Relaxed structures: P21/m HfTe3(001) on Pa-3 FeS2(100)

4 cells of HfTe3(001) on 3 of FeS2(100), with [010] along [011]; the film is strained by −3.0% and −3.1% in the plane and +2.4% along its normal. The learned potential PET-MAD placed the film on the substrate, for up to three pairs of terminations. DFT then relaxed up to 6 Å on each side of the interface, with the rest of the substrate held and the rest of the film rigid, and the same atoms of each slab alone.

The interface (54 Fe, 16 Hf, 108 S and 48 Te atoms), relaxed in r2SCAN+rVV10:
226
Lattice="5.3892 5.3892 0 -10.7784 5.3892 0 0 0 56" pbc="T T F"
S -0.646 2.061 6.626
S -7.442 4.755 6.629
S -2.053 4.755 6.629
S 3.337 4.755 6.629
S -6.035 7.45 6.626
S -0.646 7.45 6.626
Fe -0.049 0.066 7.346
Fe -2.644 2.758 7.346
Fe 2.745 2.758 7.346
Fe -5.438 5.455 7.346
Fe -0.049 5.455 7.346
Fe -2.644 8.147 7.346
S -4.759 3.357 7.763
S 0.63 3.357 7.763
S -8.715 6.05 7.766
S -3.325 6.05 7.766
S 2.064 6.05 7.766
S -4.759 8.746 7.763
S -0.619 0.629 9.298
S -2.073 3.322 9.298
S 3.316 3.322 9.298
S -6.009 6.018 9.298
S -0.619 6.018 9.298
S -2.073 8.711 9.298
Fe -0.005 2.689 9.909
Fe -8.074 5.382 9.91
Fe -2.685 5.382 9.91
Fe 2.704 5.382 9.91
Fe -5.394 8.078 9.909
Fe -0.005 8.078 9.909
S -3.321 2.064 10.525
S -4.76 4.759 10.525
S 0.629 4.759 10.525
S -8.711 7.453 10.525
S -3.321 7.453 10.525
S -4.76 10.148 10.525
S -0.619 2.075 11.969
S -7.465 4.77 11.969
S -2.076 4.77 11.969
S 3.314 4.77 11.969
S -6.008 7.465 11.969
S -0.619 7.465 11.969
Fe 0 0 12.588
Fe -2.695 2.695 12.588
Fe 2.695 2.695 12.588
Fe -5.389 5.389 12.588
Fe 0 5.389 12.588
Fe -2.695 8.084 12.588
S -4.77 3.314 13.207
S 0.619 3.314 13.207
S -8.703 6.008 13.207
S -3.314 6.008 13.207
S 2.075 6.008 13.207
S -4.77 8.703 13.207
S -0.619 0.619 14.664
S -2.075 3.314 14.664
S 3.314 3.314 14.664
S -6.008 6.008 14.664
S -0.619 6.008 14.664
S -2.075 8.703 14.664
Fe -5.389 2.695 15.283
Fe 0 2.695 15.283
Fe -8.084 5.389 15.283
Fe -2.695 5.389 15.283
Fe 2.695 5.389 15.283
Fe -5.389 8.084 15.283
S -3.314 2.075 15.902
S 2.075 2.075 15.902
S -4.77 4.77 15.902
S 0.619 4.77 15.902
S -3.314 7.465 15.902
S -4.77 10.159 15.902
S -0.619 2.075 17.358
S -7.465 4.77 17.358
S -2.076 4.77 17.358
S 3.314 4.77 17.358
S -6.008 7.465 17.358
S -0.619 7.465 17.358
Fe 0 0 17.978
Fe -2.695 2.695 17.978
Fe 2.695 2.695 17.978
Fe -5.389 5.389 17.978
Fe 0 5.389 17.978
Fe -2.695 8.084 17.978
S -4.77 3.314 18.597
S 0.619 3.314 18.597
S -8.703 6.008 18.597
S -3.314 6.008 18.597
S 2.075 6.008 18.597
S -4.77 8.703 18.597
S -0.619 0.619 20.053
S -2.075 3.314 20.053
S 3.314 3.314 20.053
S -6.008 6.008 20.053
S -0.619 6.008 20.053
S -2.075 8.703 20.053
Fe -5.389 2.695 20.672
Fe 0 2.695 20.672
Fe -8.084 5.389 20.672
Fe -2.695 5.389 20.672
Fe 2.695 5.389 20.672
Fe -5.389 8.084 20.672
S -3.314 2.075 21.291
S 2.075 2.075 21.291
S -4.77 4.77 21.291
S 0.619 4.77 21.291
S -3.314 7.465 21.291
S -4.77 10.159 21.291
S -0.619 2.075 22.748
S -7.465 4.77 22.748
S -2.076 4.77 22.748
S 3.314 4.77 22.748
S -6.008 7.465 22.748
S -0.619 7.465 22.748
Fe 0 0 23.367
Fe -2.695 2.695 23.367
Fe 2.695 2.695 23.367
Fe -5.389 5.389 23.367
Fe 0 5.389 23.367
Fe -2.695 8.084 23.367
S -4.77 3.314 23.986
S 0.619 3.314 23.986
S -8.703 6.008 23.986
S -3.314 6.008 23.986
S 2.075 6.008 23.986
S -4.77 8.703 23.986
S -0.625 0.625 25.431
S -2.072 3.32 25.436
S -6.012 6.012 25.436
S -0.623 6.013 25.439
S -7.458 8.708 25.429
S -2.072 8.707 25.444
Fe -0.003 2.695 26.056
Fe -8.084 5.388 26.064
Fe -2.692 5.388 26.064
Fe 2.695 5.387 26.053
Fe -5.387 8.083 26.064
Fe -0.003 8.081 26.063
S -3.317 2.073 26.679
S 2.07 2.07 26.664
S -4.768 4.761 26.673
S 0.62 4.767 26.68
S -3.316 7.463 26.691
S -4.765 10.154 26.674
S -0.634 2.053 28.172
S -7.458 4.734 28.209
S -2.061 4.739 28.188
S 3.323 4.748 28.161
S -6.017 7.436 28.185
S -0.627 7.429 28.193
Fe -8.127 8.032 28.641
Fe -2.734 2.644 28.684
Fe -5.351 5.33 28.657
Fe 0.045 5.337 28.69
Fe -2.725 8.023 28.711
Fe -5.356 10.736 28.656
S -4.757 3.338 29.326
S 0.649 3.338 29.309
S -3.341 6.025 29.314
S 2.074 6.035 29.316
S -8.745 6.064 29.317
S -4.755 8.751 29.345
Te -2.507 3.123 31.892
Te -1.949 7.965 31.907
Te -0.545 1.131 31.958
Te 0.081 5.815 31.954
Te 2.166 3.874 32.135
Te -6.543 7.149 32.077
Te -4.583 5.157 32.264
Te -3.916 9.9 32.372
Hf -0.215 3.494 33.742
Hf 2.471 6.219 33.734
Hf -6.921 4.829 33.867
Hf -4.226 7.505 33.856
Te -4.917 2.795 34.953
Te -2.202 5.505 34.956
Te -8.968 6.892 34.986
Te -6.288 9.574 34.98
Te -1.548 2.149 35.962
Te 1.141 4.856 35.969
Te -5.598 6.193 36.047
Te -2.894 8.867 36.044
Hf -3.572 4.17 37.194
Hf -10.309 5.517 37.194
Hf -0.877 6.864 37.194
Hf -7.614 8.212 37.194
Te 0.833 2.501 38.889
Te -5.903 3.849 38.889
Te -1.252 4.504 38.916
Te 3.528 5.196 38.889
Te -7.989 5.851 38.916
Te -3.209 6.543 38.889
Te 1.442 7.199 38.916
Te -5.294 8.546 38.916
Te -1.546 2.186 42.349
Te 1.149 4.881 42.349
Te -5.587 6.228 42.349
Te -2.893 8.923 42.349
Te -3.634 4.199 42.398
Te -10.371 5.546 42.398
Te -0.94 6.894 42.398
Te -7.676 8.241 42.398
Hf 0.766 2.534 44.084
Hf -5.971 3.881 44.084
Hf 3.46 5.228 44.084
Hf -3.276 6.576 44.084
Te -1.259 4.55 45.282
Te -7.995 5.897 45.282
Te 1.436 7.245 45.282
Te -5.301 8.592 45.282
Te -0.584 1.185 46.304
Te 2.111 3.88 46.304
Te -4.626 5.227 46.304
Te -1.931 7.922 46.304
Hf -2.601 3.199 47.502
Hf 0.093 5.894 47.502
Hf -6.643 7.241 47.502
Hf -3.949 9.936 47.502
Te -4.946 2.859 49.205
Te -0.262 3.545 49.211
Te -6.999 4.893 49.211
Te -2.251 5.553 49.205
Te 2.433 6.24 49.211
Te -8.987 6.901 49.205
Te -4.304 7.587 49.211
Te -6.293 9.595 49.205

The strained slab of P21/m HfTe3(001) alone (16 Hf and 48 Te atoms), relaxed in r2SCAN+rVV10:
64
Lattice="5.3892 5.3892 0 -10.7784 5.3892 0 0 0 30.24" pbc="T T F"
Te -0.598 1.141 6.531
Te -2.582 3.1 6.544
Te 2.097 3.835 6.531
Te -4.64 5.183 6.53
Te 0.112 5.795 6.544
Te -6.624 7.142 6.543
Te -1.945 7.877 6.53
Te -3.929 9.837 6.544
Hf -0.24 3.465 8.273
Hf -6.976 4.813 8.273
Hf 2.454 6.16 8.274
Hf -4.282 7.507 8.273
Te -4.956 2.791 9.451
Te -2.261 5.486 9.451
Te -8.998 6.833 9.451
Te -6.303 9.528 9.451
Te -1.588 2.119 10.482
Te 1.107 4.814 10.482
Te -5.63 6.161 10.482
Te -2.935 8.855 10.482
Hf -3.609 4.14 11.672
Hf -10.346 5.488 11.672
Hf -0.915 6.835 11.672
Hf -7.651 8.182 11.672
Te 0.796 2.472 13.367
Te -5.941 3.819 13.367
Te -1.29 4.474 13.394
Te 3.49 5.167 13.367
Te -8.026 5.822 13.394
Te -3.246 6.514 13.367
Te 1.405 7.169 13.394
Te -5.332 8.516 13.394
Te -1.583 2.157 16.827
Te 1.112 4.851 16.827
Te -5.625 6.199 16.827
Te -2.93 8.893 16.827
Te -3.671 4.17 16.876
Te -10.408 5.517 16.876
Te -0.977 6.864 16.876
Te -7.713 8.211 16.876
Hf 0.728 2.504 18.562
Hf -6.008 3.851 18.562
Hf 3.423 5.199 18.562
Hf -3.314 6.546 18.562
Te -1.296 4.52 19.76
Te -8.033 5.868 19.76
Te 1.399 7.215 19.76
Te -5.338 8.562 19.76
Te -0.622 1.156 20.782
Te 2.073 3.85 20.782
Te -4.663 5.198 20.782
Te -1.969 7.892 20.782
Hf -2.639 3.17 21.98
Hf 0.056 5.864 21.98
Hf -6.681 7.212 21.98
Hf -3.986 9.906 21.98
Te -4.983 2.829 23.683
Te -0.3 3.516 23.689
Te -7.036 4.863 23.689
Te -2.288 5.524 23.683
Te 2.395 6.21 23.689
Te -9.025 6.871 23.683
Te -4.341 7.558 23.689
Te -6.33 9.566 23.683
